Relaxed structures from a DFT study of acetylacetone (enol) adsorbed on aminated monoclinic HfO2(001), with 3.8 bridging NH2 and 3.8 bridging OH per nm²

They can include metastable forms and reference structures, such as a clean host or a free molecule. Learned potentials proposed many of the starting structures, and made any amorphous part.

A slab (C5H32Hf32N8O66), relaxed in r2SCAN+rVV10 with the first 40 atoms held:
143
Lattice="10.179 0 0 0 10.3684 0 0 0 33" pbc="T T F"
H 4.284 1.05 5.001
H 9.373 1.047 5
H 4.287 6.232 5
H 9.374 6.232 5.001
H 3.098 2.048 5.49
H 8.188 2.046 5.488
H 3.101 7.231 5.486
H 8.187 7.23 5.488
N 3.767 1.36 5.815
N 8.857 1.359 5.814
N 3.769 6.543 5.813
N 8.856 6.543 5.814
O 4.429 3.962 6.258
O 9.518 3.962 6.258
O 4.428 9.146 6.258
O 9.518 9.146 6.258
H 0.518 0.019 6.366
H 5.608 0.019 6.365
H 0.519 5.203 6.365
H 5.607 5.203 6.369
O 1.145 0.739 6.639
O 6.234 0.739 6.64
O 1.146 5.925 6.638
O 6.234 5.923 6.642
Hf 2.993 4.974 7.156
Hf 8.082 4.974 7.157
Hf 2.992 10.159 7.157
Hf 8.082 10.158 7.157
Hf 5.071 2.413 7.383
Hf 10.161 2.412 7.382
Hf 5.071 7.597 7.383
Hf 10.16 7.596 7.383
O 1.775 3.385 7.637
O 6.864 3.384 7.637
O 1.775 8.568 7.637
O 6.864 8.569 7.637
O 3.574 1.24 8.471
O 8.664 1.239 8.471
O 3.574 6.424 8.47
O 8.663 6.423 8.471
O 4.039 3.896 8.769
O 9.128 3.896 8.77
O 4.042 9.083 8.775
O 9.125 9.08 8.78
O 0.782 1.689 9.326
O 5.871 1.691 9.334
O 0.783 6.875 9.324
O 5.87 6.878 9.328
Hf 2.465 2.773 9.653
Hf 7.556 2.776 9.656
Hf 2.465 7.961 9.653
Hf 7.548 7.966 9.664
Hf 4.71 0.217 10.12
Hf 9.785 0.224 10.11
Hf 4.699 5.403 10.101
Hf 9.782 5.411 10.106
O 1.316 4.3 10.358
O 6.411 4.3 10.359
O 1.321 9.487 10.361
O 6.42 9.489 10.384
O 3.13 6.516 11.039
O 8.212 6.522 11.048
O 3.13 1.332 11.056
O 8.213 1.332 11.057
O 3.618 3.837 11.319
O 8.711 3.837 11.321
O 3.627 9.02 11.326
O 8.72 9.034 11.351
O 0.347 0.874 12.002
O 5.426 0.856 12.039
O 5.432 6.045 12.002
O 0.336 6.061 12.001
Hf 2.053 4.962 12.246
Hf 7.15 4.949 12.258
Hf 2.049 10.127 12.261
Hf 7.169 10.14 12.312
Hf 4.267 2.393 12.713
Hf 9.36 2.384 12.72
Hf 4.308 7.579 12.708
Hf 9.376 7.598 12.734
O 0.876 3.487 13.029
O 5.956 3.472 13.02
O 0.919 8.623 13.01
O 6.011 8.632 13.021
O 2.675 1.263 13.64
O 7.799 1.294 13.641
O 2.726 6.455 13.598
O 7.799 6.464 13.609
O 3.17 3.942 13.88
O 8.26 3.944 13.877
O 3.21 9.109 13.884
O 8.306 9.152 13.967
O 4.904 1.831 14.737
O 10.051 1.824 14.711
O 4.974 6.989 14.739
O 10.075 6.954 14.724
Hf 1.641 2.798 14.932
Hf 6.729 2.759 14.955
Hf 1.69 7.905 14.961
Hf 6.792 7.935 14.979
Hf 3.783 0.161 15.19
Hf 3.762 5.388 15.213
Hf 8.835 5.38 15.213
Hf 8.842 0.272 15.41
O 0.505 9.518 15.621
O 5.599 9.629 15.622
O 5.608 4.45 15.711
O 0.53 4.453 15.69
H 6.222 0.018 15.897
H 1.152 5.17 15.989
H 6.242 5.166 15.993
O 2.283 1.2 16.141
O 7.204 1.186 16.101
O 2.337 6.393 16.139
O 7.412 6.38 16.135
H 1.04 10.176 16.1
N 2.968 3.783 16.523
N 8.087 3.762 16.515
N 2.99 9.018 16.556
N 7.988 8.973 16.599
H 3.665 3.118 16.841
H 8.785 3.084 16.806
H 3.659 8.323 16.869
H 8.661 8.301 16.951
H 2.198 1.245 17.184
O 9.788 0.956 17.346
H 7.588 4.04 17.353
H 2.465 4.082 17.351
H 2.483 9.31 17.386
H 7.422 9.253 17.391
H 7.381 1.283 18.208
C 9.493 1.149 18.574
O 2.401 1.251 18.573
C 8.059 1.012 19.015
H 7.873 10.332 19.274
C 0.237 1.461 19.582
C 1.645 1.478 19.557
H 7.862 1.601 19.91
H 9.977 1.645 20.553
H 2.988 2.653 20.717
C 2.36 1.77 20.854
H 3.031 0.94 21.083
H 1.686 1.934 21.692

A slab (C5H32Hf32N8O66), relaxed in r2SCAN+rVV10 with the first 40 atoms held:
143
Lattice="10.179 0 0 0 10.3684 0 0 0 33" pbc="T T F"
H 4.284 1.05 5.001
H 9.373 1.047 5
H 4.287 6.232 5
H 9.374 6.232 5.001
H 3.098 2.048 5.49
H 8.188 2.046 5.488
H 3.101 7.231 5.486
H 8.187 7.23 5.488
N 3.767 1.36 5.815
N 8.857 1.359 5.814
N 3.769 6.543 5.813
N 8.856 6.543 5.814
O 4.429 3.962 6.258
O 9.518 3.962 6.258
O 4.428 9.146 6.258
O 9.518 9.146 6.258
H 0.518 0.019 6.366
H 5.608 0.019 6.365
H 0.519 5.203 6.365
H 5.607 5.203 6.369
O 1.145 0.739 6.639
O 6.234 0.739 6.64
O 1.146 5.925 6.638
O 6.234 5.923 6.642
Hf 2.993 4.974 7.156
Hf 8.082 4.974 7.157
Hf 2.992 10.159 7.157
Hf 8.082 10.158 7.157
Hf 5.071 2.413 7.383
Hf 10.161 2.412 7.382
Hf 5.071 7.597 7.383
Hf 10.16 7.596 7.383
O 1.775 3.385 7.637
O 6.864 3.384 7.637
O 1.775 8.568 7.637
O 6.864 8.569 7.637
O 3.574 1.24 8.471
O 8.664 1.239 8.471
O 3.574 6.424 8.47
O 8.663 6.423 8.471
O 4.037 3.897 8.777
O 9.129 3.897 8.773
O 4.038 9.082 8.774
O 9.127 9.081 8.774
O 0.782 1.69 9.327
O 5.872 1.689 9.328
O 0.782 6.874 9.328
O 5.871 6.874 9.328
Hf 2.463 2.777 9.659
Hf 7.554 2.776 9.656
Hf 2.464 7.96 9.656
Hf 7.553 7.96 9.657
Hf 4.697 0.224 10.11
Hf 9.786 0.223 10.11
Hf 4.697 5.407 10.111
Hf 9.79 5.405 10.111
O 1.322 4.3 10.373
O 6.409 4.299 10.367
O 1.319 9.483 10.368
O 6.407 9.482 10.37
O 3.127 1.334 11.047
O 8.217 1.333 11.047
O 3.126 6.517 11.049
O 8.219 6.517 11.046
O 3.625 3.841 11.339
O 8.717 3.838 11.326
O 3.624 9.023 11.329
O 8.711 9.024 11.331
O 0.341 0.87 12.012
O 5.428 0.871 12.015
O 0.34 6.052 12.019
O 5.43 6.054 12.012
Hf 7.146 4.947 12.265
Hf 2.061 4.952 12.278
Hf 2.058 10.136 12.265
Hf 7.143 10.133 12.269
Hf 4.289 2.405 12.727
Hf 9.38 2.403 12.719
Hf 4.287 7.584 12.721
Hf 9.37 7.583 12.72
O 0.903 3.46 13.033
O 5.985 3.463 13.031
O 0.886 8.655 13.03
O 5.978 8.653 13.037
O 2.708 1.282 13.613
O 7.804 1.276 13.611
O 2.713 6.466 13.618
O 7.789 6.461 13.609
O 8.28 3.939 13.885
O 3.197 3.953 13.924
O 3.184 9.129 13.893
O 8.273 9.122 13.902
O 10.039 7.008 14.747
O 4.965 1.81 14.753
O 10.055 1.812 14.755
O 4.955 7.003 14.754
Hf 1.682 2.758 14.987
Hf 6.776 2.751 14.981
Hf 1.667 7.947 14.969
Hf 6.764 7.936 14.99
Hf 3.753 0.21 15.223
Hf 8.841 0.207 15.226
Hf 8.835 5.391 15.221
Hf 3.753 5.411 15.264
O 0.522 4.449 15.677
O 5.614 4.433 15.682
O 0.526 9.637 15.7
O 5.612 9.633 15.697
H 1.145 5.182 15.946
H 6.239 5.14 15.993
H 1.15 10.357 15.985
H 6.238 10.354 15.98
O 2.32 1.221 16.144
O 7.399 1.208 16.138
O 2.25 6.394 16.121
O 7.397 6.399 16.138
N 8.094 3.798 16.523
N 2.987 8.988 16.545
N 2.974 3.822 16.58
N 8.075 8.997 16.559
H 8.787 3.109 16.793
H 3.643 3.132 16.902
H 3.668 8.308 16.869
H 8.733 8.297 16.879
H 2.423 4.089 17.387
H 7.608 4.076 17.372
H 2.467 9.299 17.357
H 7.547 9.296 17.371
O 4.73 6.4 18.023
H 5.622 5.882 18.12
H 2.148 6.612 18.209
O 6.484 4.848 18.786
C 3.977 5.967 19.023
C 2.671 6.645 19.171
H 2.841 7.7 19.404
C 5.706 4.392 19.658
H 6.372 2.391 19.829
C 4.415 4.958 19.849
H 2.077 6.194 19.962
C 6.168 3.235 20.492
H 3.77 4.604 20.639
H 7.111 3.494 20.976
H 5.438 2.939 21.242

A slab (C5H32Hf32N8O66), relaxed in r2SCAN+rVV10 with the first 40 atoms held:
143
Lattice="10.179 0 0 0 10.3684 0 0 0 33" pbc="T T F"
H 4.284 1.05 5.001
H 9.373 1.047 5
H 4.287 6.232 5
H 9.374 6.232 5.001
H 3.098 2.048 5.49
H 8.188 2.046 5.488
H 3.101 7.231 5.486
H 8.187 7.23 5.488
N 3.767 1.36 5.815
N 8.857 1.359 5.814
N 3.769 6.543 5.813
N 8.856 6.543 5.814
O 4.429 3.962 6.258
O 9.518 3.962 6.258
O 4.428 9.146 6.258
O 9.518 9.146 6.258
H 0.518 0.019 6.366
H 5.608 0.019 6.365
H 0.519 5.203 6.365
H 5.607 5.203 6.369
O 1.145 0.739 6.639
O 6.234 0.739 6.64
O 1.146 5.925 6.638
O 6.234 5.923 6.642
Hf 2.993 4.974 7.156
Hf 8.082 4.974 7.157
Hf 2.992 10.159 7.157
Hf 8.082 10.158 7.157
Hf 5.071 2.413 7.383
Hf 10.161 2.412 7.382
Hf 5.071 7.597 7.383
Hf 10.16 7.596 7.383
O 1.775 3.385 7.637
O 6.864 3.384 7.637
O 1.775 8.568 7.637
O 6.864 8.569 7.637
O 3.574 1.24 8.471
O 8.664 1.239 8.471
O 3.574 6.424 8.47
O 8.663 6.423 8.471
O 4.039 3.897 8.769
O 9.129 3.896 8.769
O 4.043 9.083 8.772
O 9.124 9.081 8.781
O 0.778 1.691 9.33
O 5.875 1.69 9.332
O 0.783 6.876 9.326
O 5.869 6.88 9.327
Hf 2.463 2.773 9.65
Hf 7.558 2.776 9.659
Hf 2.466 7.96 9.652
Hf 7.547 7.967 9.662
Hf 4.713 0.216 10.114
Hf 9.783 0.223 10.116
Hf 4.694 5.407 10.103
Hf 9.787 5.408 10.105
O 1.318 4.301 10.358
O 6.412 4.304 10.353
O 1.32 9.489 10.355
O 6.422 9.489 10.387
O 3.135 1.331 11.043
O 3.128 6.517 11.041
O 8.214 6.522 11.045
O 8.208 1.333 11.077
O 3.616 3.84 11.318
O 8.715 3.833 11.318
O 3.632 9.021 11.319
O 8.715 9.032 11.355
O 0.339 0.863 12.011
O 5.435 0.863 12.029
O 0.329 6.05 12.01
O 5.434 6.053 11.998
Hf 7.159 4.965 12.241
Hf 2.045 4.946 12.258
Hf 2.052 10.12 12.255
Hf 7.166 10.142 12.316
Hf 4.258 2.389 12.697
Hf 9.374 2.386 12.735
Hf 4.303 7.585 12.71
Hf 9.376 7.594 12.733
O 0.88 3.469 13.027
O 5.958 3.483 13.006
O 0.913 8.617 13.001
O 6.016 8.633 13.025
O 2.684 1.268 13.596
O 2.723 6.451 13.596
O 7.799 6.464 13.61
O 7.786 1.282 13.704
O 3.175 3.929 13.89
O 8.26 3.953 13.861
O 3.195 9.114 13.871
O 8.319 9.147 13.973
O 4.926 1.828 14.712
O 10.051 1.818 14.722
O 4.969 6.988 14.736
O 10.067 6.97 14.74
Hf 6.707 2.811 14.898
Hf 1.7 7.901 14.949
Hf 1.677 2.748 14.989
Hf 6.781 7.934 14.983
Hf 3.736 0.203 15.198
Hf 3.754 5.384 15.211
Hf 8.843 5.378 15.215
Hf 8.896 0.241 15.391
O 0.552 9.579 15.609
O 5.572 9.594 15.635
O 0.522 4.433 15.704
O 5.625 4.47 15.672
H 6.171 10.326 15.943
H 1.148 5.153 15.988
H 6.254 5.186 15.977
H 1.137 10.282 15.99
O 2.32 1.212 16.131
O 2.317 6.378 16.128
O 7.415 6.379 16.136
O 7.159 1.187 16.152
N 8.066 3.739 16.48
N 3.001 3.807 16.55
N 3.003 8.967 16.512
N 8 8.976 16.602
H 8.766 3.063 16.777
H 3.704 8.29 16.789
H 3.665 3.114 16.874
H 8.662 8.278 16.923
H 7.184 1.398 17.161
O 9.476 1.001 17.336
H 7.548 3.98 17.318
H 2.487 4.12 17.366
H 2.505 9.223 17.354
H 7.478 9.258 17.426
H 1.65 0.573 18.301
H 0.789 9.407 18.474
C 9.726 0.741 18.564
O 6.893 1.774 18.552
C 0.855 0.065 18.852
C 8.889 1.048 19.633
C 7.577 1.581 19.585
H 1.084 0.028 19.916
H 9.29 0.856 20.619
H 5.937 1.484 20.945
C 6.921 1.951 20.892
H 6.76 3.031 20.905
H 7.511 1.671 21.763

A slab (C5H32Hf32N8O66), relaxed in r2SCAN+rVV10 with the first 40 atoms held:
143
Lattice="10.179 0 0 0 10.3684 0 0 0 33" pbc="T T F"
H 4.284 1.05 5.001
H 9.373 1.047 5
H 4.287 6.232 5
H 9.374 6.232 5.001
H 3.098 2.048 5.49
H 8.188 2.046 5.488
H 3.101 7.231 5.486
H 8.187 7.23 5.488
N 3.767 1.36 5.815
N 8.857 1.359 5.814
N 3.769 6.543 5.813
N 8.856 6.543 5.814
O 4.429 3.962 6.258
O 9.518 3.962 6.258
O 4.428 9.146 6.258
O 9.518 9.146 6.258
H 0.518 0.019 6.366
H 5.608 0.019 6.365
H 0.519 5.203 6.365
H 5.607 5.203 6.369
O 1.145 0.739 6.639
O 6.234 0.739 6.64
O 1.146 5.925 6.638
O 6.234 5.923 6.642
Hf 2.993 4.974 7.156
Hf 8.082 4.974 7.157
Hf 2.992 10.159 7.157
Hf 8.082 10.158 7.157
Hf 5.071 2.413 7.383
Hf 10.161 2.412 7.382
Hf 5.071 7.597 7.383
Hf 10.16 7.596 7.383
O 1.775 3.385 7.637
O 6.864 3.384 7.637
O 1.775 8.568 7.637
O 6.864 8.569 7.637
O 3.574 1.24 8.471
O 8.664 1.239 8.471
O 3.574 6.424 8.47
O 8.663 6.423 8.471
O 4.038 3.897 8.773
O 9.129 3.896 8.771
O 4.037 9.082 8.778
O 9.131 9.082 8.773
O 0.783 1.691 9.33
O 5.87 1.691 9.329
O 0.78 6.877 9.329
O 5.871 6.876 9.329
Hf 2.466 2.776 9.658
Hf 7.554 2.774 9.654
Hf 2.461 7.963 9.66
Hf 7.554 7.961 9.654
Hf 4.696 0.224 10.111
Hf 9.796 0.219 10.113
Hf 4.695 5.409 10.109
Hf 9.787 5.405 10.107
O 1.322 4.302 10.363
O 6.407 4.299 10.364
O 1.329 9.488 10.377
O 6.411 9.489 10.36
O 8.222 1.331 11.046
O 3.124 6.52 11.047
O 8.217 6.518 11.044
O 3.125 1.332 11.057
O 3.624 3.836 11.328
O 8.709 3.839 11.322
O 3.627 9.028 11.345
O 8.717 9.022 11.323
O 0.342 0.861 12.026
O 5.429 0.866 12.014
O 0.339 6.048 12.011
O 5.42 6.049 12.014
Hf 2.059 4.95 12.263
Hf 7.139 4.948 12.259
Hf 2.074 10.141 12.293
Hf 7.141 10.125 12.262
Hf 4.284 2.395 12.728
Hf 9.368 2.397 12.709
Hf 4.285 7.591 12.728
Hf 9.382 7.586 12.709
O 0.885 3.464 13.019
O 5.977 3.469 13.035
O 0.912 8.638 13.021
O 6.001 8.618 13.006
O 2.718 1.285 13.64
O 7.781 1.274 13.606
O 2.708 6.463 13.612
O 7.805 6.456 13.602
O 3.18 3.943 13.891
O 8.272 3.936 13.888
O 8.282 9.118 13.886
O 3.207 9.151 13.946
O 10.018 1.832 14.738
O 4.973 6.976 14.746
O 10.053 7 14.741
O 4.957 1.83 14.757
Hf 6.771 2.749 14.975
Hf 1.653 2.754 14.966
Hf 1.678 7.946 14.968
Hf 6.778 7.918 14.965
Hf 8.834 0.209 15.208
Hf 3.75 5.384 15.222
Hf 8.851 5.391 15.206
Hf 3.748 0.254 15.339
O 5.633 9.6 15.604
O 5.618 4.444 15.709
O 0.527 4.46 15.684
O 0.503 9.633 15.655
H 1.126 -0.001 15.938
H 6.231 10.312 15.944
H 1.156 5.179 15.967
H 6.246 5.169 15.979
O 2.191 1.204 16.132
O 7.403 1.22 16.143
O 2.317 6.396 16.134
O 7.42 6.391 16.141
N 2.975 3.792 16.542
N 8.096 3.812 16.542
N 8.078 8.995 16.541
N 2.929 8.97 16.577
H 3.591 3.05 16.853
H 8.761 3.116 16.855
H 3.498 8.187 16.874
H 8.747 8.309 16.868
H 2.442 4.085 17.353
H 7.601 4.143 17.36
H 2.38 9.254 17.382
H 7.573 9.335 17.35
O 4.624 0.796 17.584
H 5.505 3.24 17.739
H 4.679 9.44 17.921
C 5.454 1.206 18.43
O 5.098 8.742 18.493
C 5.606 2.675 18.665
H 6.551 2.912 19.152
C 6.006 9.323 19.249
C 6.206 0.31 19.253
H 4.792 2.992 19.326
H 7.277 7.65 19.407
H 6.954 0.718 19.916
C 6.783 8.364 20.072
H 6.105 7.79 20.708
H 7.524 8.868 20.687

A slab (C5H32Hf32N8O66), relaxed in r2SCAN+rVV10 with the first 40 atoms held:
143
Lattice="10.179 0 0 0 10.3684 0 0 0 33" pbc="T T F"
H 4.284 1.05 5.001
H 9.373 1.047 5
H 4.287 6.232 5
H 9.374 6.232 5.001
H 3.098 2.048 5.49
H 8.188 2.046 5.488
H 3.101 7.231 5.486
H 8.187 7.23 5.488
N 3.767 1.36 5.815
N 8.857 1.359 5.814
N 3.769 6.543 5.813
N 8.856 6.543 5.814
O 4.429 3.962 6.258
O 9.518 3.962 6.258
O 4.428 9.146 6.258
O 9.518 9.146 6.258
H 0.518 0.019 6.366
H 5.608 0.019 6.365
H 0.519 5.203 6.365
H 5.607 5.203 6.369
O 1.145 0.739 6.639
O 6.234 0.739 6.64
O 1.146 5.925 6.638
O 6.234 5.923 6.642
Hf 2.993 4.974 7.156
Hf 8.082 4.974 7.157
Hf 2.992 10.159 7.157
Hf 8.082 10.158 7.157
Hf 5.071 2.413 7.383
Hf 10.161 2.412 7.382
Hf 5.071 7.597 7.383
Hf 10.16 7.596 7.383
O 1.775 3.385 7.637
O 6.864 3.384 7.637
O 1.775 8.568 7.637
O 6.864 8.569 7.637
O 3.574 1.24 8.471
O 8.664 1.239 8.471
O 3.574 6.424 8.47
O 8.663 6.423 8.471
O 4.042 3.899 8.775
O 9.125 3.896 8.78
O 4.039 9.08 8.77
O 9.128 9.08 8.771
O 0.784 1.691 9.323
O 5.87 1.694 9.328
O 0.781 6.873 9.326
O 5.871 6.876 9.335
Hf 2.465 2.777 9.653
Hf 7.548 2.782 9.664
Hf 2.464 7.957 9.652
Hf 7.556 7.96 9.656
Hf 4.699 0.219 10.102
Hf 9.782 0.228 10.106
Hf 4.71 5.401 10.12
Hf 9.785 5.408 10.11
O 1.321 4.303 10.361
O 6.419 4.305 10.384
O 1.316 9.484 10.359
O 6.411 9.485 10.36
O 3.13 1.332 11.04
O 8.212 1.338 11.048
O 3.13 6.516 11.056
O 8.213 6.516 11.058
O 3.627 3.836 11.327
O 3.617 9.022 11.319
O 8.711 9.022 11.321
O 8.72 3.85 11.352
O 0.336 0.878 12.001
O 5.432 0.862 12.002
O 5.426 6.04 12.039
O 0.347 6.059 12.002
Hf 2.053 10.146 12.246
Hf 2.049 4.943 12.261
Hf 7.169 4.957 12.313
Hf 7.15 10.134 12.258
Hf 4.308 2.395 12.708
Hf 9.376 2.414 12.734
Hf 4.267 7.578 12.713
Hf 9.36 7.568 12.72
O 0.919 3.44 13.011
O 6.011 3.449 13.022
O 0.875 8.672 13.03
O 5.956 8.657 13.02
O 2.726 1.271 13.599
O 7.798 1.28 13.609
O 2.675 6.448 13.64
O 7.799 6.479 13.641
O 3.21 3.925 13.885
O 3.17 9.127 13.88
O 8.26 9.129 13.877
O 8.306 3.968 13.967
O 4.974 1.805 14.739
O 10.075 1.77 14.725
O 4.904 7.016 14.737
O 10.051 7.008 14.711
Hf 1.641 7.983 14.932
Hf 1.69 2.722 14.962
Hf 6.792 2.752 14.979
Hf 6.729 7.944 14.956
Hf 3.761 0.204 15.213
Hf 8.834 0.197 15.213
Hf 3.783 5.346 15.19
Hf 8.842 5.456 15.41
O 0.504 4.334 15.622
O 5.599 4.445 15.623
O 0.529 9.637 15.691
O 5.608 9.634 15.711
H 6.222 5.203 15.898
H 1.152 10.354 15.99
H 6.242 10.351 15.994
O 2.337 1.21 16.139
O 7.412 1.197 16.135
H 1.04 4.992 16.102
O 2.283 6.385 16.141
O 7.204 6.371 16.101
N 8.086 8.947 16.516
N 2.967 8.968 16.524
N 2.989 3.835 16.557
N 7.987 3.79 16.601
H 3.664 8.303 16.843
H 8.785 8.27 16.807
H 3.658 3.14 16.87
H 8.659 3.119 16.954
H 2.198 6.43 17.184
O 9.788 6.144 17.346
H 2.483 4.127 17.387
H 7.421 4.072 17.392
H 7.588 9.226 17.353
H 2.464 9.268 17.351
H 7.381 6.486 18.206
O 2.399 6.439 18.573
C 9.492 6.352 18.571
C 8.058 6.217 19.013
H 7.873 5.17 19.273
C 0.236 6.681 19.574
C 1.644 6.691 19.55
H 7.862 6.809 19.906
H 9.975 6.882 20.542
H 3.01 7.866 20.683
C 2.359 7.004 20.843
H 3.007 6.164 21.1
H 1.685 7.208 21.671

A slab (C5H32Hf32N8O66), relaxed in r2SCAN+rVV10 with the first 40 atoms held:
143
Lattice="10.179 0 0 0 10.3684 0 0 0 33" pbc="T T F"
H 4.284 1.05 5.001
H 9.373 1.047 5
H 4.287 6.232 5
H 9.374 6.232 5.001
H 3.098 2.048 5.49
H 8.188 2.046 5.488
H 3.101 7.231 5.486
H 8.187 7.23 5.488
N 3.767 1.36 5.815
N 8.857 1.359 5.814
N 3.769 6.543 5.813
N 8.856 6.543 5.814
O 4.429 3.962 6.258
O 9.518 3.962 6.258
O 4.428 9.146 6.258
O 9.518 9.146 6.258
H 0.518 0.019 6.366
H 5.608 0.019 6.365
H 0.519 5.203 6.365
H 5.607 5.203 6.369
O 1.145 0.739 6.639
O 6.234 0.739 6.64
O 1.146 5.925 6.638
O 6.234 5.923 6.642
Hf 2.993 4.974 7.156
Hf 8.082 4.974 7.157
Hf 2.992 10.159 7.157
Hf 8.082 10.158 7.157
Hf 5.071 2.413 7.383
Hf 10.161 2.412 7.382
Hf 5.071 7.597 7.383
Hf 10.16 7.596 7.383
O 1.775 3.385 7.637
O 6.864 3.384 7.637
O 1.775 8.568 7.637
O 6.864 8.569 7.637
O 3.574 1.24 8.471
O 8.664 1.239 8.471
O 3.574 6.424 8.47
O 8.663 6.423 8.471
O 4.039 3.897 8.769
O 9.129 3.896 8.769
O 4.043 9.082 8.772
O 9.124 9.081 8.781
O 0.778 1.69 9.33
O 5.875 1.69 9.332
O 0.783 6.876 9.326
O 5.869 6.88 9.328
Hf 2.463 2.773 9.65
Hf 7.558 2.776 9.659
Hf 2.466 7.96 9.652
Hf 7.547 7.967 9.663
Hf 4.713 0.216 10.114
Hf 9.783 0.223 10.116
Hf 4.694 5.407 10.103
Hf 9.787 5.408 10.105
O 1.318 4.301 10.358
O 6.412 4.304 10.353
O 1.32 9.488 10.355
O 6.421 9.489 10.387
O 3.135 1.33 11.043
O 3.128 6.517 11.041
O 8.214 6.522 11.045
O 8.208 1.333 11.077
O 3.615 3.84 11.318
O 8.715 3.833 11.318
O 3.632 9.021 11.319
O 8.715 9.032 11.355
O 0.339 0.863 12.011
O 5.435 0.863 12.029
O 0.329 6.05 12.01
O 5.434 6.053 11.998
Hf 7.159 4.965 12.242
Hf 2.045 4.946 12.258
Hf 2.052 10.12 12.256
Hf 7.166 10.142 12.316
Hf 4.258 2.389 12.697
Hf 9.373 2.386 12.735
Hf 4.303 7.585 12.71
Hf 9.376 7.594 12.733
O 0.88 3.469 13.027
O 5.958 3.482 13.006
O 0.913 8.617 13.001
O 6.016 8.633 13.025
O 2.684 1.268 13.596
O 2.723 6.451 13.596
O 7.799 6.464 13.61
O 7.786 1.282 13.703
O 3.175 3.929 13.89
O 8.26 3.953 13.861
O 3.195 9.114 13.871
O 8.319 9.147 13.973
O 4.926 1.828 14.711
O 10.05 1.818 14.722
O 4.969 6.987 14.736
O 10.067 6.97 14.74
Hf 6.707 2.811 14.898
Hf 1.7 7.901 14.949
Hf 1.677 2.748 14.989
Hf 6.781 7.934 14.983
Hf 3.735 0.203 15.198
Hf 3.754 5.384 15.211
Hf 8.843 5.377 15.215
Hf 8.895 0.241 15.391
O 0.552 9.579 15.609
O 5.572 9.593 15.635
O 0.521 4.433 15.704
O 5.625 4.47 15.672
H 6.171 10.325 15.942
H 1.147 5.152 15.989
H 6.254 5.185 15.977
H 1.137 10.282 15.99
O 2.32 1.212 16.131
O 2.317 6.378 16.128
O 7.415 6.379 16.136
O 7.159 1.187 16.152
N 8.066 3.739 16.479
N 3 3.807 16.55
N 3.002 8.967 16.512
N 7.999 8.976 16.602
H 8.765 3.063 16.777
H 3.703 8.29 16.789
H 3.665 3.114 16.874
H 8.662 8.277 16.923
H 7.183 1.397 17.161
O 9.475 1 17.337
H 7.548 3.98 17.318
H 2.487 4.119 17.366
H 2.504 9.223 17.354
H 7.478 9.257 17.426
H 1.649 0.576 18.3
H 0.791 9.409 18.481
C 9.726 0.742 18.565
O 6.891 1.771 18.551
C 0.856 0.068 18.855
C 8.888 1.049 19.634
C 7.575 1.578 19.584
H 1.086 0.036 19.917
H 9.289 0.859 20.62
C 6.913 1.938 20.892
H 6.672 3.003 20.878
H 5.965 1.401 20.971
H 7.53 1.721 21.761
